Relaxed structures: amorphous Ga12Sb7Te81

A learned potential made each cell by melting and quenching, and DFT then relaxed it at 0 K.

A cell of the glass, with its volume free (Ga13Sb7Te84), relaxed in r2SCAN+rVV10:
104
Lattice="15.4725 0 0 0 15.4725 0 0 0 15.4725" pbc="T T T"
Te 5.486 10.689 0.023
Te 2.775 5.387 0.11
Te 8.473 7.539 0.075
Te 9.259 14.677 0.163
Te 7.26 4.038 0.489
Te 11.304 11.351 0.629
Te 12.304 0.363 0.823
Ga 5.534 2.041 0.791
Te 2.719 10.057 0.851
Te 14.145 12.444 1.279
Te 14.421 2.118 1.528
Te 0.51 6.071 1.696
Sb 5.603 13.12 1.673
Te 15.231 9.843 1.764
Te 11.522 7.132 1.896
Te 3.612 3.41 2.073
Te 2.747 13.072 2.169
Ga 8.665 0.639 2.312
Te 9.67 3.131 2.285
Ga 5.885 4.722 2.609
Te 6.137 0.653 2.911
Te 5.808 7.364 2.879
Ga 10.539 10.912 3.08
Te 2.056 0.043 3.437
Te 9.569 8.445 3.549
Ga 2.941 9.9 3.508
Te 3.184 7.238 3.756
Te 13.827 13.358 3.839
Te 13.393 6.724 3.872
Te 8.599 12.525 3.858
Te 11.944 2.469 4.04
Te 10.155 14.826 4.096
Te 4.985 11.213 4.425
Te 0.55 10.117 4.466
Te 0.469 3.284 4.615
Te 12.531 11.041 4.812
Te 6.859 4.836 5.014
Te 11.891 4.896 5.529
Te 2.919 3.543 5.817
Te 1.556 14.211 5.781
Te 7.351 2.336 6.119
Ga 2.779 6.12 6.157
Te 6.039 9.29 6.19
Te 14.436 1.652 6.339
Te 10.225 9.333 6.394
Te 4.229 14.031 6.521
Te 0.299 6.856 6.669
Te 12.158 13.755 7.021
Sb 10.181 0.343 7.051
Te 1.955 10.515 7.148
Te 11.979 7.485 7.416
Te 7.944 14.015 7.461
Te 4.434 0.997 7.814
Te 4.316 6.921 8.125
Ga 8.327 3.359 8.338
Te 10.962 3.514 8.316
Te 6.407 10.844 8.415
Te 7.698 5.972 8.5
Te -0.001 2.562 8.723
Te 14.632 5.184 8.796
Te 10.945 11.333 8.804
Sb 1.685 8.354 8.965
Sb 3.795 12.013 8.988
Te 3.839 4.286 9.118
Ga 6.424 15.446 9.159
Sb 10.494 6.068 9.555
Te 0.944 13.445 9.615
Ga 9.333 13.271 9.657
Te 13.284 14.521 9.696
Te 14.424 9.422 9.862
Te 10.657 0.07 10.138
Te 7.721 1.837 10.406
Te 9.687 9.268 10.394
Te 5.285 13.781 10.822
Ga 0.606 11.18 10.957
Ga 6.982 6.005 11.067
Te 3.054 10.164 11.115
Te 2.099 1.679 11.503
Te 12.805 5.655 11.533
Te 1.368 6.195 11.459
Te 4.878 4.567 11.665
Ga 14.581 7.575 11.753
Te 8 12.756 11.814
Te 6.543 8.435 11.91
Ga 1.029 14.789 11.932
Te 9.032 4.697 12.264
Te 13.466 2.306 12.432
Te 10.828 12.625 12.54
Te 13.903 15.042 12.639
Te 10.94 9.878 12.776
Te 15.029 11.737 13.271
Sb 0.585 3.171 13.386
Te 10.583 6.565 13.579
Te 2.336 7.76 13.624
Te 5.071 1.072 13.926
Te 9.119 1.378 13.936
Te 1.898 13.168 13.855
Te 5.131 7.35 14.023
Te 14.222 8.44 14.196
Te 5.305 13.795 14.381
Te 8.625 10.239 15.018
Sb 11.279 2.702 15.211
Te 13.953 5.837 15.287
Te 0.99 1.208 15.364

A cell of the glass, with its volume free (Ga11Sb7Te79), relaxed in r2SCAN+rVV10:
97
Lattice="15.1235 0 0 0 15.1235 0 0 0 15.1235" pbc="T T T"
Te 10.605 2.896 0.464
Ga 3.6 14.177 0.518
Te 12.124 14.078 0.551
Te 8.565 13.557 0.731
Te 5.55 0.863 1.049
Te 5.346 6.75 1.246
Te 13.047 8.198 1.637
Te 7.903 8.489 1.618
Te 14.524 10.585 1.623
Te 6.407 12.087 1.824
Te 15.074 6.108 1.945
Te 10.412 9.931 1.932
Te 7.098 4.349 2.009
Sb 14.348 15.061 2.014
Sb 1.775 8.774 2.611
Te 2.264 13.363 2.703
Sb 10.642 13.219 2.793
Te 1.913 2.119 2.914
Te 13.297 2.46 2.878
Te 11.212 5.542 3.02
Ga 4.414 1.485 3.383
Te 3.546 10.996 3.44
Te 3.447 6.46 3.542
Te 9.549 0.75 3.566
Ga 8.767 5.346 3.857
Te 5.506 3.755 4.304
Te 7.847 7.791 4.412
Ga 10.211 9.109 4.426
Te 13.507 13.705 4.351
Te 7.96 12.111 5.036
Te 4.568 14.536 4.971
Sb 12.199 1.128 5.13
Te 11.936 7.269 5.122
Te 0.141 5.325 5.173
Ga 1.368 3.003 5.284
Te 4.441 7.989 5.704
Te 0.674 10.391 5.749
Ga 8.562 14.599 5.659
Te 8.408 3.578 5.776
Te 10.419 11.107 6.031
Te 14.802 1.444 6.736
Te 3.59 3.102 6.717
Te 6.413 0.55 6.83
Te 11.07 3.614 6.761
Te 13.456 9.654 7.099
Te 2.314 8.638 7.329
Te 10.574 14.528 7.428
Te 4.557 11.834 7.624
Te 7.875 6.826 7.78
Te 6.666 9.519 7.814
Te 0.301 5.77 7.872
Sb 10.714 6.598 8.04
Te 0.518 12.793 8.277
Ga 2.727 4.713 8.569
Ga 10.392 1.829 8.651
Te 14.157 3.31 8.718
Ga 6.108 13.73 8.665
Te 2.679 0.814 9.045
Te 8.656 12.863 9.025
Te 4.163 6.739 9.378
Te 10.875 9.158 9.55
Te 13.572 11.213 9.507
Te 8.026 1.893 9.676
Te 2.935 11.395 9.888
Te 0.475 14.705 10.338
Te 7.249 10.348 10.413
Te 12.219 1.804 10.53
Te 10.228 5.021 10.611
Te 2.331 3.077 10.67
Te 7.602 5.865 10.705
Te 5.01 14.618 10.89
Ga 8.769 14.82 10.885
Te 0.517 8.327 11.016
Te 13.758 6.251 11.358
Ga 11.347 7.348 11.362
Te 4.792 9.951 11.552
Te 2.657 6.569 11.698
Te 11.167 14.735 11.981
Te 13.904 12.899 12.334
Te 5.001 3.561 12.353
Te 7.105 13.951 12.66
Te 12.244 10.655 13.06
Te 1.339 11.831 13.066
Te 7.513 4.619 13.471
Te 9.798 12.123 13.508
Te 8.853 2.146 13.603
Te 5.975 7.458 13.567
Te 8.181 9.205 13.709
Te 10.579 7.755 13.837
Te 2.216 0.596 13.978
Te 12.266 4.551 14.072
Sb 0.088 9.545 14.148
Te 14.596 3.022 14.239
Te 1.084 5.292 14.668
Te 4.8 12.051 14.709
Sb 3.753 2.79 14.863
Te 2.638 8.428 15.051

A cell of the glass, with its volume free (Ga13Sb7Te83), relaxed in r2SCAN+rVV10:
103
Lattice="15.3839 0 0 0 15.3839 0 0 0 15.3839" pbc="T T T"
Sb 13.214 7.715 0.064
Te 3.895 6.426 0.207
Te 8.86 10.932 0.294
Te 12.983 4.828 0.637
Te 10.93 14.544 0.632
Te 4.776 13.19 0.747
Te 1.983 0.412 0.891
Te 0.295 2.602 0.891
Ga 6.619 15.056 1.071
Te 5.271 9.179 1.375
Te 13.186 1.452 1.611
Te 0.157 7.384 1.796
Te 14.823 12.008 1.789
Te 11.195 7.965 2.047
Ga 7.226 4.468 2.082
Te 9.606 3.168 2.204
Te 5.306 2.795 2.66
Ga 0.435 9.795 2.813
Te 2.915 12.98 2.835
Te 11.485 5.367 3.217
Te 7.368 0.787 3.321
Te 12.102 11.128 3.295
Te 7.909 6.5 3.469
Te 2.991 9.992 3.56
Ga 5.886 8.028 3.679
Te 3.51 7.045 4.194
Te 9.624 14.346 4.159
Te 2.205 3.711 4.335
Te 12.532 13.923 4.283
Te 13.477 1.5 4.432
Te 6.656 12.037 4.641
Te 9.701 10.378 4.686
Te 0.013 13.294 4.653
Te 13.957 9.37 4.776
Te 1.612 1.031 4.935
Te 4.465 13.562 5.133
Te 11.248 2.893 5.382
Te 15.32 4.891 5.465
Te 5.054 3.738 5.685
Te 6.458 9.515 5.789
Te 9.648 6.34 6.436
Ga 14.586 11.432 6.379
Te 7.789 3.729 6.596
Te 0.638 7.564 6.597
Te 10.992 8.917 6.67
Ga 3.312 7.255 6.828
Te 8.989 13.791 6.812
Te 1.389 10.529 7.371
Sb 12.972 3.941 7.611
Te 13.738 1.204 7.714
Sb 1.214 1.343 7.771
Te 5.506 0.35 7.863
Te 12.644 12.418 7.891
Te 3.852 4.94 8.075
Te 1.412 13.966 8.307
Te 9.957 0.455 8.366
Ga 7.68 1.737 8.364
Te 4.306 9.003 8.463
Te 6.533 5.631 9.047
Te 9.363 9.616 8.996
Te 13.491 8.169 9.109
Te 6.51 13.559 9.245
Te 9.857 6.271 9.282
Ga 0.389 9.498 9.575
Ga 14.526 13.42 9.577
Te 11.018 3.679 9.7
Te 15.378 4.459 9.748
Sb 12.065 10.432 10.173
Te 2.441 8.139 10.436
Te 7.129 3.02 10.801
Te 13.518 0.156 10.858
Te 4.336 2.408 10.916
Te 14.866 11.396 11.244
Te 3.581 11.867 11.369
Te 1.024 2.386 11.542
Sb 13.563 5.687 11.545
Te 7.597 10.295 11.542
Te 5.543 6.509 11.614
Te 5.479 13.923 11.769
Te 10.762 12.921 12.08
Sb 2.866 4.492 12.156
Te 9.779 6.654 12.433
Te 7.915 0.824 12.627
Ga 7.432 7.951 12.641
Te 1.325 13.498 12.721
Te 0.148 7.401 12.824
Te 11.418 8.87 12.93
Ga 9.597 10.845 13.155
Te 10.685 2.606 13.345
Te 13.441 3.432 13.366
Te 4.463 10.275 13.481
Te 14.208 14.9 13.505
Te 2.746 0.412 13.571
Ga 12.319 13.148 14.164
Te 6.227 1.691 14.675
Te 1.983 10.261 14.681
Te 13.649 10.939 14.722
Te 7.059 4.961 14.83
Te 3.057 3.834 14.871
Ga 1.693 7.687 15.006
Te 8.499 13.662 14.995
Sb 10.012 4.727 15.121
Te 7.571 7.901 15.335

A cell of the glass, with its volume free (Ga11Sb7Te79), relaxed in r2SCAN+rVV10:
97
Lattice="15.0368 0 0 0 15.0368 0 0 0 15.0368" pbc="T T T"
Ga 10.119 1.535 0.007
Te 9.013 3.908 0.205
Te 3.671 11.811 0.175
Te 0.657 3.55 0.3
Te 7.979 14.968 0.4
Te 5.784 6.077 0.61
Te 3.424 0.166 0.676
Ga 6.957 2.421 0.692
Te 14.252 0.623 0.755
Te 11.758 6.685 0.874
Te 6.779 9.817 0.966
Ga 1.213 14.138 1.539
Te 9.243 11.224 1.981
Te 1.386 7.721 2.092
Te 9.477 6.972 2.312
Te 13.038 9.435 2.39
Te 10.968 1.885 2.513
Te 2.737 3.449 2.533
Te 13.458 5.072 2.624
Te 13.167 12.458 2.94
Ga 4.607 0.194 2.959
Te 6.302 2.231 3.311
Ga 5.747 9.08 3.285
Te 6.105 13.055 3.282
Sb 8.198 0.001 3.484
Ga 2.681 5.948 3.471
Te 5.344 6.386 3.465
Te 13.116 0.354 3.578
Sb 10.526 9.294 3.858
Te 3.553 10.416 3.904
Te 0.916 13.428 4.045
Te 0.589 3.055 4.344
Sb 11.002 4.756 4.267
Sb 14.169 7.449 4.31
Te 3.091 0.141 5.142
Te 7.606 9.573 5.166
Te 1.259 5.528 5.744
Te 11.944 11.415 5.655
Te 11.673 7.103 5.845
Te 8.534 3.647 5.973
Sb 11.17 0.356 6.138
Te 8.061 6.9 6.118
Te 9.271 13.101 6.101
Sb 5.047 13.248 6.102
Te 12.61 3.276 6.157
Te 14.925 9.901 6.239
Te 4.279 9.318 6.345
Te 7.171 0.016 6.651
Te 4.977 4.532 6.861
Te 13.497 14.003 7.053
Te 1.893 8.163 7.299
Te 11.143 10.146 8.046
Te 1.566 12.188 8.008
Te 10.302 3.578 8.057
Te 0.896 1.997 8.163
Ga 13.638 9.568 8.611
Te 4.893 6.642 8.672
Te 6.834 11.187 8.654
Te 10.265 0.852 8.822
Sb 2.648 4.133 8.78
Te 7.671 7.123 8.84
Te 3.476 14.034 8.891
Te 5.005 2.6 9.236
Te 13.906 7.036 9.156
Te 13.798 3.144 9.488
Te 12.516 13.595 9.67
Ga 5.078 12.425 10.165
Te 14.643 11.534 10.252
Te 4.008 9.917 10.368
Te 8.955 10.987 10.444
Te 8.104 3.822 10.505
Te 10.802 7.031 11.225
Ga 0.306 7.213 11.287
Te 7.719 1.263 11.594
Te 10.73 4.264 11.609
Te 1.442 0.939 11.748
Te 1.88 5.113 11.738
Ga 15.029 3.226 11.782
Te 1.63 9.456 11.882
Te 4.913 1.413 11.978
Te 12.519 10.061 12.016
Te 6.581 6.92 12.145
Ga 5.529 9.299 12.447
Te 5.922 13.452 12.402
Te 10.648 13.583 12.397
Te 7.472 11.087 12.845
Te 11.678 1.175 12.879
Te 14.678 14.456 13.126
Te 9.037 7.561 13.289
Te 14.094 8.183 13.447
Te 13.317 3.845 13.64
Te 1.501 6.202 14.7
Te 4.089 9.066 14.696
Te 10.823 10.528 14.711
Te 4.818 3.671 14.761
Te 11.978 13.054 14.853
Te 0.937 12.036 14.951

A cell of the glass, with its volume free (Ga13Sb7Te83), relaxed in r2SCAN+rVV10:
103
Lattice="15.3365 0 0 0 15.3365 0 0 0 15.3365" pbc="T T T"
Te 7.553 10.862 0.006
Te 9.447 4.552 0.1
Ga 10.263 0.966 0.266
Te 5.359 13.037 0.288
Te 9.867 8.863 0.459
Te 2.455 0.125 0.617
Te 0.144 1.632 0.886
Te 5.888 2.569 0.901
Te 13.843 10.835 1.109
Ga 9.046 12.832 1.329
Te 6.497 6.432 1.848
Te 3.409 11.716 1.874
Te 0.069 6.346 1.993
Te 13.909 14.977 1.986
Te 2.736 5.666 2.083
Te 11.841 5.993 2.066
Te 7.074 14.328 2.134
Ga 11.534 10.059 2.166
Te 4.551 9.267 2.259
Sb 7.904 3.921 2.508
Ga 8.325 8.181 2.519
Te 9.44 1.109 2.784
Te 3.599 2.568 2.767
Te 13.884 4.239 3.216
Te 6.953 10.356 3.224
Te 10.106 11.796 3.483
Te 4.005 15.322 3.802
Te 12.271 8.107 3.87
Te 11.651 2.075 4.338
Te 14.247 12.05 4.3
Te 1.043 13.897 4.292
Te 0.853 2.697 4.576
Te 3.064 6.528 4.746
Te 10.4 4.671 4.946
Te 9.193 7.594 4.968
Te 6.347 6.786 5.064
Te 6.025 3.573 5.282
Te 5.932 0.715 5.737
Te 4.626 12.105 5.684
Te 12.3 13.476 5.712
Ga 1.594 4.759 6.062
Te 0.975 10.175 6.161
Te 14.238 1.895 6.481
Ga 8.327 3.746 6.523
Sb 2.12 12.767 6.684
Te 11.704 10.411 6.927
Te 15.098 6.275 7.063
Te 8.6 12.869 7.145
Te 8.933 1.292 7.251
Te 3.139 8.446 7.318
Te 7.643 10.324 7.733
Te 5.965 7.304 7.815
Ga 13.991 4.144 7.888
Te 13.889 13.96 7.902
Te 2.943 3.584 8.054
Te 11.375 4.588 8.089
Ga 5.27 11.398 8.117
Te 3.85 0.754 8.16
Sb 11.416 1.822 8.559
Te 8.13 5.443 8.632
Te 11.326 8.231 8.651
Te 0.479 10.381 9.194
Te 13.105 11.557 9.167
Te 5.629 13.857 9.177
Te 9.735 13.418 9.609
Te 3.67 9.919 9.678
Ga 1.401 3.791 10.221
Te 1.911 15.21 10.185
Sb 7.993 0.287 10.256
Te 14.201 3.258 10.323
Te 6.946 3.584 10.319
Te 1.808 6.372 10.728
Te 4.607 5.261 10.836
Ga 10.08 8.847 10.924
Te 13.331 7.064 11.033
Te 7.395 8.861 11.137
Te 10.224 2.098 11.218
Ga 4.132 14.175 11.33
Te 14.375 13.279 11.425
Te 11.933 15.141 11.662
Te 10.505 6.479 12
Te 2.126 2.041 12.132
Te 0.22 10.772 12.122
Te 11.124 10.788 12.306
Sb 7.259 11.622 12.339
Ga 13.281 9.334 12.508
Te 4.398 11.772 12.513
Te 4.996 0.949 12.621
Te 7.46 14.76 13.02
Te 7.88 7.037 13.236
Ga 1.233 6.125 13.266
Te 14.01 5.647 13.429
Te 13.833 0.941 13.483
Sb 5.177 5.365 13.614
Te 4.517 8.095 14.006
Te 8.308 2.242 14.201
Te 1.351 13.562 14.257
Te 2.585 4.191 14.379
Te 1.726 8.449 14.384
Te 12.088 2.696 14.844
Sb 13.802 13.531 14.827
Te 10.518 13.829 14.782
Te 13.801 8.36 14.891

A cell of the glass, with its volume free (Ga11Sb7Te79), relaxed in r2SCAN+rVV10:
97
Lattice="15.0872 0 0 0 15.0872 0 0 0 15.0872" pbc="T T T"
Te 5.623 14.42 0.024
Te 14.843 13.66 0.448
Te 8.595 13.823 0.448
Te 13.813 1.844 0.726
Te 9.867 5.09 0.888
Te 2.761 8.215 0.851
Te 11.554 13.195 0.998
Te 10.331 9.268 1.061
Te 6.602 3.587 1.169
Sb 12.031 6.952 1.173
Te 2.599 10.991 1.157
Ga 11.454 0.726 1.303
Te 5.042 5.923 1.515
Ga 15.018 11.32 1.641
Ga 5.196 1.304 1.736
Sb 7.965 7.673 1.667
Te 6.396 10.142 1.738
Te 2.614 1.678 1.809
Te 0.594 7.419 2.383
Te 13.566 4.077 2.8
Ga 7.076 3.27 3.819
Te 9.118 12.076 3.766
Te 3.438 13.283 3.752
Te 6.598 0.736 3.859
Te 10.625 1.157 3.902
Te 12.651 6.745 3.929
Te 9.664 3.831 3.977
Te 14.306 10.649 4.003
Te 14.764 14.97 3.995
Te 5.516 9.342 4.228
Sb 10.589 9.567 4.155
Te 2.687 2.873 4.313
Te 8.594 7.606 4.508
Te 3.051 10.666 4.515
Te 1.589 6.213 4.681
Sb 13.179 2.255 5.021
Te 5.718 5.149 5.078
Ga 13.958 12.808 5.395
Ga 1.557 0.871 5.607
Te 7.378 11.83 5.892
Te 11.409 13.421 5.997
Te 3.54 14.405 6.307
Te 11.522 4.689 6.533
Te 1.373 8.11 6.683
Te 10.236 10.268 7.127
Te 7.43 14.422 7.114
Te 4.091 8.194 7.232
Te 7.291 5.562 7.33
Te 12.372 8.474 7.396
Te 9.73 2.67 7.543
Te 0.2 12.07 7.502
Te 0.198 1.827 7.684
Te 12.538 0.164 7.85
Te 2.419 3.588 7.815
Te 8.083 8.441 8.02
Te 6.377 2.313 8.139
Te 13.333 5.017 8.613
Sb 4.387 5.882 8.912
Te 3.858 1.385 9.063
Ga 13.734 13.288 9.116
Te 9.396 14.241 9.062
Te 3.381 10.518 9.217
Ga 11.835 6.998 9.49
Te 9.302 6.192 9.769
Te 1.747 5.93 10.036
Te 7.915 10.766 10.117
Te 11.883 11.657 10.177
Te 9.949 3.302 10.251
Te 2.539 12.928 10.545
Ga 7.407 2.301 10.578
Te 14.188 9.838 10.75
Ga 5.458 9.959 10.725
Te 5.822 7.32 10.826
Te 5.284 14.039 10.795
Te 14.854 14.441 11.187
Te 8.073 14.939 11.38
Te 14.126 2.88 11.78
Te 1.582 8.112 11.837
Te 12.294 8.112 11.856
Sb 1.987 3.095 12.107
Te 12.435 0.207 12.361
Te 5.754 3.012 12.452
Ga 4.861 0.573 12.88
Te 8.141 11.585 12.862
Te 11.544 12.655 12.928
Sb 14.643 11.915 13.242
Te 9.541 5.939 13.288
Te 5.462 10.76 13.257
Te 2.514 11.815 13.305
Te 15.035 6.428 13.375
Te 2.335 0.662 13.539
Te 7.552 7.954 13.667
Te 5.125 6.52 13.819
Te 12.937 3.873 14.035
Te 1.878 4.709 14.408
Te 9.437 1.278 14.797
Te 13.94 9.76 14.957
